Relaxed structures from a DFT study of B substituting for Si at the (113) twin boundary in C54 TiSi2

They can include metastable forms and reference structures, such as a clean host or a free molecule. Learned potentials proposed many of the starting structures, and made any amorphous part.

A slab (1 B, 95 Si and 48 Ti atoms), relaxed in r2SCAN with the first 20 atoms held:
144
Lattice="9.5151 0 0 3.6002 7.5218 0 0 0 40.75" pbc="T T F"
Si 5.832 3.123 18.405
Si 10.589 3.123 18.405
Si 4.633 6.003 18.535
Si 9.391 6.003 18.535
Ti 3.577 1.875 18.972
Ti 8.335 1.875 18.972
Si 1.158 0.936 19.682
Si 5.915 0.936 19.682
Ti 2.395 4.929 19.682
Ti 7.152 4.929 19.682
Si 4.847 6.037 20.796
Si 9.605 6.037 20.796
Si 2.337 2.722 20.983
Si 7.095 2.722 20.983
Si 7.171 7.128 21.169
Si 11.928 7.128 21.169
Ti 4.743 3.61 21.492
Ti 9.501 3.61 21.492
Ti 1.103 0.764 22.145
Ti 5.861 0.764 22.145
Si 5.768 4.983 6.543
Si 10.641 4.896 6.562
Si 7.347 1.481 6.82
Si 9.503 7.063 6.819
Si 4.761 7.363 6.9
Ti 8.28 3.962 7.231
Ti 3.52 3.832 7.304
B 2.359 1.32 7.514
Ti 7.151 6.798 7.841
Ti 11.964 6.728 7.855
Si 5.918 2.906 8.046
Si 10.685 2.818 8.055
Si 4.748 5.599 8.677
Si 9.551 5.571 8.729
Si 3.726 1.586 8.887
Si 8.437 1.555 8.905
Si 2.353 4.473 9.44
Si 7.121 4.491 9.425
Ti 5.99 0.48 9.521
Ti 1.221 0.48 9.584
Ti 4.787 3.39 10.246
Ti 9.547 3.374 10.236
Si 7.208 6.834 10.395
Si 11.966 6.823 10.403
Si 2.432 2.227 11.012
Si 7.179 2.224 10.985
Si 4.761 5.744 11.199
Si 9.514 5.742 11.206
Si 4.773 1.092 11.741
Si 9.507 1.102 11.765
Ti 2.405 4.59 11.979
Ti 7.163 4.591 11.961
Ti 10.76 7.489 12.547
Ti 6.002 7.488 12.552
Si 4.81 3.419 12.783
Si 9.571 3.417 12.78
Si 3.636 6.342 13.354
Si 8.391 6.335 13.354
Si 2.358 2.322 13.528
Si 7.117 2.325 13.525
Si 5.94 5.225 14.096
Si 10.696 5.226 14.1
Ti 4.766 1.168 14.3
Ti 9.523 1.172 14.309
Ti 3.584 4.082 14.918
Ti 8.342 4.082 14.918
Si 2.416 0.01 15.097
Si 7.173 0.015 15.096
Si 5.99 2.913 15.719
Si 10.747 2.915 15.724
Si 3.562 6.45 15.865
Si 8.318 6.45 15.866
Si 3.538 1.815 16.436
Si 8.294 1.815 16.439
Ti 5.988 5.264 16.631
Ti 10.746 5.264 16.632
Ti 1.189 0.714 17.245
Ti 5.946 0.714 17.245
Si 3.605 4.074 17.486
Si 8.363 4.074 17.487
Si 7.142 7.068 18.03
Si 11.899 7.069 18.029
Si 2.359 4.873 22.313
Si 7.116 4.873 22.313
Si 3.531 1.903 22.947
Si 8.288 1.903 22.947
Si 4.797 5.929 23.192
Si 9.554 5.929 23.193
Si 5.938 3.077 23.69
Si 10.695 3.076 23.69
Ti 7.149 7.059 23.85
Ti 11.906 7.059 23.849
Ti 3.536 4.167 24.487
Ti 8.294 4.167 24.487
Si 1.134 0.722 24.682
Si 5.892 0.722 24.682
Si 5.935 5.322 25.295
Si 10.693 5.322 25.295
Si 3.589 1.814 25.456
Si 8.347 1.814 25.456
Si 3.601 6.434 26.025
Si 8.359 6.434 26.025
Ti 5.944 2.955 26.239
Ti 10.702 2.955 26.239
Ti 2.353 0.064 26.827
Ti 7.11 0.064 26.827
Si 3.537 4.114 27.023
Si 8.294 4.114 27.023
Si 4.708 1.211 27.62
Si 9.466 1.211 27.62
Si 5.955 5.233 27.771
Si 10.713 5.233 27.771
Si 2.408 2.306 28.387
Si 7.165 2.306 28.387
Ti 3.583 6.381 28.567
Ti 8.341 6.381 28.567
Ti 4.76 3.463 29.155
Ti 9.518 3.463 29.155
Si 5.945 7.506 29.391
Si 10.703 7.506 29.391
Si 2.342 4.604 29.873
Si 7.1 4.604 29.873
Si 4.791 1.082 30.144
Si 9.549 1.082 30.144
Si 4.755 5.743 30.722
Si 9.513 5.743 30.722
Ti 2.424 2.244 30.959
Ti 7.181 2.244 30.959
Ti 7.083 6.909 31.614
Ti 11.841 6.909 31.614
Si 4.834 3.435 31.695
Si 9.591 3.434 31.695
Si 2.538 4.461 32.239
Si 7.296 4.461 32.239
Si 1.026 0.503 32.33
Si 5.784 0.503 32.331
Si 3.874 1.883 33.248
Si 8.631 1.882 33.248
Ti 4.717 5.645 33.245
Ti 9.475 5.645 33.245
Ti 1.469 2.779 33.713
Ti 6.227 2.78 33.714
Si 7.045 5.505 34.253
Si 11.803 5.505 34.253

A slab (1 B, 95 Si and 48 Ti atoms), relaxed in r2SCAN with the first 20 atoms held:
144
Lattice="9.5151 0 0 3.6002 7.5218 0 0 0 40.75" pbc="T T F"
Si 5.832 3.123 18.405
Si 10.589 3.123 18.405
Si 4.633 6.003 18.535
Si 9.391 6.003 18.535
Ti 3.577 1.875 18.972
Ti 8.335 1.875 18.972
Si 1.158 0.936 19.682
Si 5.915 0.936 19.682
Ti 2.395 4.929 19.682
Ti 7.152 4.929 19.682
Si 4.847 6.037 20.796
Si 9.605 6.037 20.796
Si 2.337 2.722 20.983
Si 7.095 2.722 20.983
Si 7.171 7.128 21.169
Si 11.928 7.128 21.169
Ti 4.743 3.61 21.492
Ti 9.501 3.61 21.492
Ti 1.103 0.764 22.145
Ti 5.861 0.764 22.145
Si 3.612 1.438 6.502
Si 8.367 1.438 6.502
Si 5.988 4.774 6.723
Si 10.745 4.774 6.723
Si 1.203 0.368 7.07
Si 5.961 0.367 7.07
Ti 3.627 3.853 7.304
Ti 8.384 3.853 7.304
Si 5.995 2.651 7.943
Si 10.754 2.652 7.944
Ti 7.217 6.765 7.854
Ti 11.974 6.764 7.854
Si 4.799 5.711 8.592
Si 9.557 5.711 8.593
Si 3.583 1.588 8.894
Si 8.341 1.588 8.894
Si 2.405 4.486 9.41
Si 7.163 4.486 9.41
Ti 1.213 0.486 9.661
Ti 5.97 0.486 9.661
Ti 4.812 3.352 10.214
Ti 9.57 3.352 10.214
Si 7.217 6.82 10.404
Si 11.974 6.82 10.404
Si 2.438 2.229 11.026
Si 7.196 2.229 11.026
Si 4.761 5.723 11.156
Si 9.518 5.723 11.156
Si 4.737 1.111 11.779
Si 9.494 1.111 11.78
Ti 2.407 4.582 11.96
Ti 7.165 4.582 11.959
Ti 5.988 7.486 12.543
Ti 10.746 7.486 12.543
Si 4.803 3.428 12.766
Si 9.561 3.428 12.766
Si 3.641 6.334 13.338
Si 8.399 6.334 13.338
Si 2.361 2.324 13.533
Si 7.119 2.324 13.533
Si 5.946 5.222 14.09
Si 10.704 5.222 14.09
Ti 4.768 1.169 14.316
Ti 9.525 1.169 14.316
Ti 3.589 4.081 14.92
Ti 8.346 4.081 14.92
Si 2.418 0.014 15.095
Si 7.176 0.013 15.095
Si 5.99 2.917 15.717
Si 10.747 2.917 15.717
Si 3.559 6.45 15.858
Si 8.317 6.45 15.858
Si 3.535 1.815 16.439
Si 8.293 1.815 16.439
Ti 5.987 5.264 16.628
Ti 10.745 5.264 16.628
Ti 1.188 0.714 17.244
Ti 5.945 0.714 17.243
Si 3.604 4.074 17.487
Si 8.362 4.074 17.487
Si 7.144 7.067 18.029
Si 11.901 7.067 18.029
Si 2.357 4.873 22.313
Si 7.119 4.873 22.313
Si 3.53 1.901 22.946
Si 8.288 1.902 22.949
Si 4.796 5.931 23.192
Si 9.558 5.926 23.194
Si 5.936 3.077 23.689
Si 10.694 3.077 23.692
Ti 7.15 7.058 23.85
Ti 11.905 7.058 23.851
Ti 3.537 4.168 24.484
Ti 8.294 4.167 24.49
Si 1.137 0.721 24.681
Si 5.893 0.721 24.678
Si 5.936 5.324 25.294
Si 10.69 5.322 25.307
Si 3.588 1.815 25.455
Si 8.351 1.814 25.458
Si 3.604 6.436 26.023
Si 8.362 6.435 26.027
Ti 5.945 2.957 26.235
Ti 10.705 2.952 26.244
Ti 2.352 0.072 26.829
Ti 7.111 0.062 26.817
Si 3.524 4.12 27.014
Si 8.311 4.112 27.024
Si 4.705 1.208 27.62
Si 9.467 1.211 27.634
Si 5.964 5.25 27.765
Si 10.759 5.227 27.806
Si 2.418 2.313 28.402
Si 7.184 2.293 28.375
Ti 3.594 6.379 28.575
Ti 8.361 6.375 28.576
Ti 4.771 3.462 29.096
Ti 9.529 3.463 29.154
Si 5.965 7.498 29.403
Si 10.697 7.517 29.367
Si 7.147 4.57 29.832
Si 2.352 4.64 29.981
Si 4.804 1.078 30.169
Si 9.549 1.114 30.193
Si 4.783 5.72 30.711
Si 9.539 5.724 30.737
Ti 7.16 2.247 30.962
Ti 2.407 2.281 30.994
Si 4.796 3.363 31.508
Ti 11.902 6.896 31.501
Ti 7.164 6.879 31.588
Si 9.555 3.408 31.674
Si 7.023 4.483 32.206
Si 1.147 0.413 32.309
Si 5.963 0.497 32.365
Si 2.298 4.713 32.678
B 3.484 3.001 32.942
Ti 9.441 5.644 33.244
Ti 4.78 5.525 33.252
Ti 1.346 2.607 33.694
Ti 5.723 2.867 33.738
Si 8.318 3.215 33.833
Si 7.127 5.509 34.295
Si 3.371 3.845 34.761

A slab (96 Si and 48 Ti atoms), relaxed in r2SCAN with the first 20 atoms held:
144
Lattice="9.5151 0 0 3.6002 7.5218 0 0 0 40.75" pbc="T T F"
Si 5.832 3.123 18.405
Si 10.589 3.123 18.405
Si 4.633 6.003 18.535
Si 9.391 6.003 18.535
Ti 3.577 1.875 18.972
Ti 8.335 1.875 18.972
Si 1.158 0.936 19.682
Si 5.915 0.936 19.682
Ti 2.395 4.929 19.682
Ti 7.152 4.929 19.682
Si 4.847 6.037 20.796
Si 9.605 6.037 20.796
Si 2.337 2.722 20.983
Si 7.095 2.722 20.983
Si 7.171 7.128 21.169
Si 11.928 7.128 21.169
Ti 4.743 3.61 21.492
Ti 9.501 3.61 21.492
Ti 1.103 0.764 22.145
Ti 5.861 0.764 22.145
Si 3.621 1.437 6.5
Si 8.379 1.437 6.5
Si 5.988 4.774 6.723
Si 10.746 4.774 6.722
Si 1.208 0.368 7.071
Si 5.965 0.368 7.07
Ti 3.627 3.853 7.303
Ti 8.385 3.853 7.303
Si 5.996 2.652 7.944
Si 10.753 2.652 7.944
Ti 7.218 6.765 7.853
Ti 11.975 6.765 7.853
Si 4.799 5.711 8.592
Si 9.557 5.711 8.592
Si 3.584 1.589 8.893
Si 8.341 1.589 8.893
Si 2.406 4.487 9.41
Si 7.163 4.487 9.41
Ti 1.214 0.486 9.661
Ti 5.971 0.486 9.661
Ti 4.813 3.352 10.214
Ti 9.571 3.352 10.214
Si 7.218 6.82 10.403
Si 11.975 6.82 10.403
Si 2.439 2.229 11.026
Si 7.197 2.229 11.026
Si 4.761 5.723 11.156
Si 9.519 5.723 11.156
Si 4.737 1.111 11.779
Si 9.495 1.111 11.779
Ti 2.408 4.582 11.959
Ti 7.165 4.582 11.959
Ti 5.989 7.486 12.543
Ti 10.747 7.486 12.543
Si 4.804 3.428 12.766
Si 9.561 3.428 12.766
Si 3.642 6.334 13.338
Si 8.399 6.334 13.337
Si 2.362 2.324 13.533
Si 7.12 2.324 13.533
Si 5.947 5.222 14.09
Si 10.704 5.222 14.09
Ti 4.768 1.169 14.316
Ti 9.526 1.169 14.316
Ti 3.589 4.081 14.92
Ti 8.347 4.081 14.92
Si 2.418 0.013 15.095
Si 7.176 0.014 15.095
Si 5.99 2.917 15.717
Si 10.748 2.917 15.717
Si 3.56 6.45 15.858
Si 8.318 6.45 15.858
Si 3.536 1.815 16.439
Si 8.293 1.815 16.439
Ti 5.987 5.264 16.628
Ti 10.745 5.264 16.628
Ti 1.188 0.714 17.244
Ti 5.946 0.714 17.243
Si 3.605 4.074 17.487
Si 8.362 4.074 17.487
Si 7.144 7.067 18.029
Si 11.901 7.067 18.029
Si 2.359 4.874 22.313
Si 7.12 4.874 22.314
Si 3.531 1.901 22.945
Si 8.288 1.901 22.948
Si 4.797 5.931 23.192
Si 9.558 5.927 23.195
Si 5.935 3.077 23.689
Si 10.694 3.078 23.692
Ti 7.149 7.06 23.851
Ti 11.905 7.057 23.853
Ti 3.537 4.17 24.486
Ti 8.294 4.166 24.492
Si 1.133 0.722 24.68
Si 5.894 0.722 24.679
Si 5.936 5.328 25.294
Si 10.692 5.323 25.312
Si 3.585 1.817 25.453
Si 8.347 1.813 25.459
Si 3.602 6.437 26.029
Si 8.36 6.438 26.027
Ti 5.943 2.962 26.233
Ti 10.699 2.952 26.24
Ti 2.352 0.07 26.823
Ti 7.111 0.061 26.819
Si 3.53 4.119 27.018
Si 8.309 4.114 27.027
Si 4.706 1.213 27.611
Si 9.466 1.206 27.635
Si 10.749 5.228 27.808
Si 5.953 5.25 27.77
Si 2.415 2.316 28.38
Si 7.175 2.293 28.371
Ti 3.581 6.375 28.586
Ti 8.355 6.384 28.575
Ti 4.769 3.468 29.124
Ti 9.527 3.458 29.16
Si 5.957 7.51 29.397
Si 10.69 7.52 29.374
Si 7.13 4.576 29.823
Si 2.369 4.627 29.992
Si 4.81 1.094 30.147
Si 9.522 1.097 30.194
Si 9.544 5.713 30.721
Si 4.783 5.76 30.728
Ti 2.367 2.261 30.926
Ti 7.154 2.257 30.937
Ti 11.866 6.881 31.527
Si 4.7 3.441 31.61
Ti 7.16 6.905 31.604
Si 9.544 3.409 31.686
Si 7.102 4.478 32.201
Si 1.105 0.429 32.32
Si 5.9 0.549 32.389
Si 2.374 4.593 32.617
Si 3.757 1.732 32.986
Ti 9.523 5.641 33.216
Ti 4.808 5.563 33.264
Ti 1.252 2.605 33.725
Ti 5.884 2.934 33.765
Si 8.384 3.39 34.004
Si 7.173 5.563 34.275
Si 3.453 3.578 34.555

A slab (1 B, 95 Si and 48 Ti atoms), relaxed in r2SCAN with the first 20 atoms held:
144
Lattice="9.5151 0 0 3.6002 7.5218 0 0 0 40.75" pbc="T T F"
Si 5.832 3.123 18.405
Si 10.589 3.123 18.405
Si 4.633 6.003 18.535
Si 9.391 6.003 18.535
Ti 3.577 1.875 18.972
Ti 8.335 1.875 18.972
Si 1.158 0.936 19.682
Si 5.915 0.936 19.682
Ti 2.395 4.929 19.682
Ti 7.152 4.929 19.682
Si 4.847 6.037 20.796
Si 9.605 6.037 20.796
Si 2.337 2.722 20.983
Si 7.095 2.722 20.983
Si 7.171 7.128 21.169
Si 11.928 7.128 21.169
Ti 4.743 3.61 21.492
Ti 9.501 3.61 21.492
Ti 1.103 0.764 22.145
Ti 5.861 0.764 22.145
Si 5.985 4.867 6.426
Si 10.609 4.891 6.531
Si 7.33 1.475 6.832
Si 9.466 7.06 6.83
Si 4.784 6.9 6.913
Ti 3.552 4.154 7.22
Ti 8.32 3.919 7.25
Si 5.837 2.936 7.92
Ti 7.196 6.734 7.933
Ti 11.94 6.729 7.868
Si 3.609 1.72 7.985
Si 10.853 2.84 8.084
Si 9.558 5.571 8.724
Si 8.512 1.575 8.849
Si 4.877 5.549 8.84
Si 7.113 4.386 9.416
Ti 5.933 0.519 9.479
Si 2.376 4.533 9.454
Ti 1.277 0.483 9.58
B 3.625 1.071 9.982
Ti 4.743 3.309 10.187
Ti 9.569 3.384 10.229
Si 7.247 6.604 10.447
Si 11.969 6.852 10.403
Si 7.199 2.2 10.966
Si 2.322 2.283 11.066
Si 4.747 5.7 11.246
Si 9.531 5.74 11.218
Si 4.847 1.123 11.77
Si 9.524 1.09 11.754
Ti 2.406 4.604 11.991
Ti 7.184 4.565 11.982
Ti 10.76 7.487 12.55
Ti 6.007 7.483 12.551
Si 4.809 3.421 12.754
Si 9.577 3.412 12.787
Si 3.637 6.341 13.371
Si 8.4 6.325 13.372
Si 2.373 2.318 13.536
Si 7.112 2.323 13.522
Si 5.941 5.225 14.097
Si 10.699 5.22 14.112
Ti 4.761 1.167 14.293
Ti 9.525 1.171 14.305
Ti 3.59 4.08 14.912
Ti 8.341 4.079 14.917
Si 2.417 0.008 15.094
Si 7.174 0.012 15.099
Si 5.994 2.906 15.723
Si 10.748 2.914 15.735
Si 3.562 6.449 15.876
Si 8.319 6.446 15.874
Si 3.54 1.814 16.435
Si 8.298 1.814 16.437
Ti 5.99 5.26 16.633
Ti 10.748 5.265 16.638
Ti 1.193 0.714 17.245
Ti 5.948 0.713 17.246
Si 3.607 4.074 17.485
Si 8.364 4.072 17.489
Si 7.141 7.067 18.035
Si 11.901 7.07 18.032
Si 2.359 4.873 22.313
Si 7.116 4.873 22.313
Si 3.531 1.902 22.947
Si 8.288 1.903 22.947
Si 4.798 5.928 23.192
Si 9.555 5.929 23.193
Si 5.938 3.076 23.69
Si 10.696 3.076 23.69
Ti 7.149 7.059 23.85
Ti 11.907 7.059 23.849
Ti 3.537 4.167 24.487
Ti 8.294 4.167 24.487
Si 1.135 0.722 24.681
Si 5.893 0.722 24.682
Si 5.936 5.321 25.294
Si 10.694 5.322 25.294
Si 3.59 1.814 25.456
Si 8.347 1.814 25.456
Si 3.602 6.434 26.024
Si 8.36 6.434 26.025
Ti 5.945 2.955 26.239
Ti 10.702 2.955 26.239
Ti 2.354 0.064 26.826
Ti 7.111 0.064 26.827
Si 3.538 4.113 27.023
Si 8.295 4.113 27.023
Si 4.709 1.211 27.62
Si 9.467 1.211 27.62
Si 5.956 5.232 27.771
Si 10.714 5.232 27.771
Si 2.409 2.305 28.387
Si 7.167 2.305 28.387
Ti 3.584 6.38 28.566
Ti 8.342 6.38 28.566
Ti 4.761 3.462 29.155
Ti 9.519 3.462 29.154
Si 5.947 7.505 29.391
Si 10.704 7.505 29.391
Si 2.344 4.603 29.873
Si 7.101 4.603 29.873
Si 4.793 1.081 30.144
Si 9.55 1.081 30.144
Si 4.757 5.742 30.722
Si 9.514 5.742 30.722
Ti 2.425 2.243 30.958
Ti 7.183 2.243 30.958
Ti 7.084 6.908 31.614
Ti 11.842 6.908 31.613
Si 4.835 3.434 31.695
Si 9.592 3.434 31.695
Si 2.54 4.46 32.239
Si 7.298 4.46 32.239
Si 1.028 0.502 32.33
Si 5.786 0.502 32.33
Si 3.874 1.882 33.248
Si 8.631 1.882 33.248
Ti 4.719 5.644 33.244
Ti 9.477 5.644 33.244
Ti 1.47 2.779 33.713
Ti 6.228 2.779 33.714
Si 7.047 5.505 34.252
Si 11.804 5.505 34.252

A slab (96 Si and 48 Ti atoms), relaxed in r2SCAN with the first 20 atoms held:
144
Lattice="9.5151 0 0 3.6002 7.5218 0 0 0 40.75" pbc="T T F"
Si 5.832 3.123 18.405
Si 10.589 3.123 18.405
Si 4.633 6.003 18.535
Si 9.391 6.003 18.535
Ti 3.577 1.875 18.972
Ti 8.335 1.875 18.972
Si 1.158 0.936 19.682
Si 5.915 0.936 19.682
Ti 2.395 4.929 19.682
Ti 7.152 4.929 19.682
Si 4.847 6.037 20.796
Si 9.605 6.037 20.796
Si 2.337 2.722 20.983
Si 7.095 2.722 20.983
Si 7.171 7.128 21.169
Si 11.928 7.128 21.169
Ti 4.743 3.61 21.492
Ti 9.501 3.61 21.492
Ti 1.103 0.764 22.145
Ti 5.861 0.764 22.145
Si 5.864 4.899 6.53
Si 10.621 4.899 6.528
Si 2.566 1.47 6.829
Si 7.325 1.471 6.828
Si 4.717 7.055 6.835
Si 9.475 7.055 6.836
Ti 3.526 3.957 7.247
Ti 8.284 3.955 7.246
Ti 7.178 6.716 7.877
Ti 11.935 6.716 7.877
Si 5.899 2.885 8.056
Si 10.657 2.886 8.055
Si 4.805 5.566 8.736
Si 9.562 5.565 8.736
Si 3.698 1.562 8.888
Si 8.456 1.563 8.887
Si 2.366 4.481 9.439
Si 7.124 4.481 9.438
Ti 1.237 0.477 9.525
Ti 5.995 0.476 9.525
Ti 4.793 3.382 10.251
Ti 9.551 3.382 10.251
Si 7.219 6.832 10.406
Si 11.977 6.832 10.406
Si 2.432 2.215 10.99
Si 7.189 2.215 10.989
Si 4.771 5.742 11.214
Si 9.528 5.742 11.214
Si 4.772 1.096 11.742
Si 9.53 1.096 11.742
Ti 2.416 4.582 11.975
Ti 7.173 4.582 11.975
Ti 6.01 7.49 12.551
Ti 10.768 7.489 12.55
Si 4.821 3.416 12.786
Si 9.578 3.416 12.786
Si 3.638 6.338 13.355
Si 8.396 6.337 13.355
Si 2.365 2.322 13.527
Si 7.123 2.322 13.527
Si 5.947 5.222 14.1
Si 10.704 5.222 14.1
Ti 4.77 1.167 14.302
Ti 9.528 1.167 14.302
Ti 3.59 4.08 14.919
Ti 8.348 4.08 14.919
Si 2.419 0.012 15.097
Si 7.177 0.012 15.097
Si 5.995 2.912 15.721
Si 10.753 2.912 15.721
Si 3.566 6.449 15.866
Si 8.323 6.449 15.866
Si 3.542 1.814 16.436
Si 8.3 1.814 16.436
Ti 5.99 5.263 16.633
Ti 10.748 5.263 16.633
Ti 1.192 0.714 17.245
Ti 5.949 0.714 17.245
Si 3.607 4.072 17.487
Si 8.364 4.073 17.487
Si 7.143 7.068 18.03
Si 11.901 7.068 18.03
Si 2.358 4.873 22.314
Si 7.115 4.873 22.314
Si 3.53 1.902 22.947
Si 8.288 1.902 22.947
Si 4.796 5.928 23.193
Si 9.553 5.928 23.192
Si 5.937 3.076 23.691
Si 10.694 3.076 23.691
Ti 7.147 7.059 23.85
Ti 11.905 7.059 23.85
Ti 3.535 4.167 24.488
Ti 8.293 4.167 24.488
Si 1.132 0.721 24.682
Si 5.89 0.721 24.682
Si 5.933 5.321 25.295
Si 10.691 5.321 25.295
Si 3.587 1.814 25.457
Si 8.344 1.814 25.457
Si 3.599 6.434 26.026
Si 8.357 6.434 26.026
Ti 5.942 2.955 26.24
Ti 10.699 2.955 26.24
Ti 2.35 0.064 26.828
Ti 7.108 0.064 26.828
Si 3.533 4.113 27.024
Si 8.291 4.113 27.024
Si 4.705 1.211 27.621
Si 9.463 1.211 27.621
Si 5.952 5.232 27.772
Si 10.709 5.232 27.772
Si 2.404 2.305 28.389
Si 7.162 2.305 28.389
Ti 3.58 6.38 28.568
Ti 8.337 6.38 28.568
Ti 4.756 3.462 29.156
Ti 9.514 3.462 29.156
Si 5.941 7.505 29.392
Si 10.698 7.505 29.392
Si 2.338 4.603 29.874
Si 7.096 4.603 29.874
Si 4.787 1.081 30.146
Si 9.545 1.081 30.146
Si 4.751 5.742 30.723
Si 9.509 5.742 30.723
Ti 2.42 2.243 30.961
Ti 7.177 2.243 30.961
Ti 7.079 6.908 31.615
Ti 11.837 6.908 31.615
Si 4.828 3.432 31.697
Si 9.585 3.432 31.697
Si 2.532 4.46 32.24
Si 7.29 4.46 32.24
Si 1.022 0.501 32.333
Si 5.78 0.501 32.333
Si 3.868 1.881 33.249
Si 8.625 1.88 33.249
Ti 4.712 5.643 33.246
Ti 9.47 5.643 33.246
Ti 1.464 2.78 33.716
Ti 6.222 2.78 33.716
Si 7.04 5.503 34.254
Si 11.797 5.503 34.254

A slab (96 Si and 48 Ti atoms), relaxed in r2SCAN with the first 20 atoms held:
144
Lattice="9.5151 0 0 3.6002 7.5218 0 0 0 40.75" pbc="T T F"
Si 5.832 3.123 18.405
Si 10.589 3.123 18.405
Si 4.633 6.003 18.535
Si 9.391 6.003 18.535
Ti 3.577 1.875 18.972
Ti 8.335 1.875 18.972
Si 1.158 0.936 19.682
Si 5.915 0.936 19.682
Ti 2.395 4.929 19.682
Ti 7.152 4.929 19.682
Si 4.847 6.037 20.796
Si 9.605 6.037 20.796
Si 2.337 2.722 20.983
Si 7.095 2.722 20.983
Si 7.171 7.128 21.169
Si 11.928 7.128 21.169
Ti 4.743 3.61 21.492
Ti 9.501 3.61 21.492
Ti 1.103 0.764 22.145
Ti 5.861 0.764 22.145
Si 3.556 1.44 6.506
Si 8.309 1.442 6.508
Si 5.989 4.773 6.721
Si 10.749 4.773 6.726
Si 1.184 0.365 7.068
Si 5.939 0.368 7.069
Ti 3.63 3.853 7.303
Ti 8.385 3.855 7.307
Si 6 2.653 7.942
Si 10.757 2.65 7.942
Ti 7.219 6.763 7.854
Ti 11.977 6.765 7.854
Si 4.801 5.711 8.592
Si 9.558 5.712 8.593
Si 3.586 1.585 8.898
Si 8.343 1.585 8.9
Si 2.405 4.484 9.409
Si 7.162 4.484 9.411
Ti 1.211 0.485 9.661
Ti 5.969 0.485 9.661
Ti 4.812 3.352 10.213
Ti 9.57 3.352 10.213
Si 7.216 6.818 10.405
Si 11.974 6.818 10.404
Si 2.437 2.228 11.026
Si 7.195 2.228 11.026
Si 4.761 5.722 11.156
Si 9.519 5.722 11.158
Si 4.736 1.11 11.78
Si 9.494 1.11 11.779
Ti 2.407 4.581 11.959
Ti 7.165 4.581 11.96
Ti 5.988 7.486 12.544
Ti 10.745 7.486 12.543
Si 4.804 3.427 12.765
Si 9.561 3.427 12.765
Si 3.641 6.333 13.337
Si 8.399 6.333 13.338
Si 2.362 2.323 13.533
Si 7.119 2.323 13.534
Si 5.946 5.222 14.091
Si 10.703 5.222 14.09
Ti 4.767 1.168 14.316
Ti 9.525 1.168 14.316
Ti 3.588 4.08 14.92
Ti 8.346 4.08 14.92
Si 2.418 0.013 15.095
Si 7.175 0.013 15.095
Si 5.989 2.917 15.717
Si 10.747 2.917 15.717
Si 3.559 6.449 15.858
Si 8.317 6.449 15.858
Si 3.535 1.815 16.439
Si 8.292 1.815 16.439
Ti 5.987 5.264 16.628
Ti 10.745 5.264 16.627
Ti 1.187 0.714 17.243
Ti 5.945 0.714 17.243
Si 3.605 4.074 17.487
Si 8.362 4.074 17.487
Si 7.144 7.067 18.029
Si 11.901 7.067 18.029
Si 2.359 4.873 22.314
Si 7.117 4.873 22.313
Si 3.531 1.903 22.947
Si 8.288 1.903 22.947
Si 4.797 5.929 23.192
Si 9.555 5.929 23.192
Si 5.938 3.077 23.69
Si 10.696 3.077 23.69
Ti 7.149 7.059 23.85
Ti 11.907 7.059 23.85
Ti 3.537 4.167 24.488
Ti 8.294 4.167 24.488
Si 1.135 0.722 24.682
Si 5.893 0.722 24.682
Si 5.936 5.322 25.294
Si 10.693 5.322 25.294
Si 3.59 1.814 25.456
Si 8.348 1.814 25.456
Si 3.602 6.434 26.025
Si 8.36 6.434 26.025
Ti 5.945 2.955 26.239
Ti 10.703 2.955 26.239
Ti 2.354 0.064 26.827
Ti 7.111 0.064 26.827
Si 3.538 4.113 27.023
Si 8.295 4.113 27.023
Si 4.709 1.211 27.62
Si 9.467 1.211 27.62
Si 5.956 5.232 27.771
Si 10.714 5.232 27.771
Si 2.409 2.306 28.387
Si 7.167 2.306 28.387
Ti 3.584 6.381 28.567
Ti 8.342 6.381 28.567
Ti 4.761 3.463 29.155
Ti 9.519 3.463 29.155
Si 5.946 7.505 29.391
Si 10.704 7.505 29.391
Si 2.344 4.604 29.873
Si 7.101 4.604 29.873
Si 4.793 1.081 30.144
Si 9.55 1.081 30.144
Si 4.757 5.742 30.722
Si 9.514 5.742 30.722
Ti 2.425 2.243 30.959
Ti 7.183 2.243 30.959
Ti 7.084 6.909 31.614
Ti 11.842 6.909 31.614
Si 4.835 3.434 31.695
Si 9.593 3.434 31.695
Si 2.54 4.461 32.239
Si 7.298 4.461 32.239
Si 1.028 0.502 32.33
Si 5.786 0.502 32.33
Si 3.875 1.882 33.248
Si 8.632 1.882 33.248
Ti 4.719 5.644 33.245
Ti 9.477 5.644 33.245
Ti 1.471 2.779 33.713
Ti 6.228 2.779 33.713
Si 7.047 5.504 34.253
Si 11.805 5.504 34.253
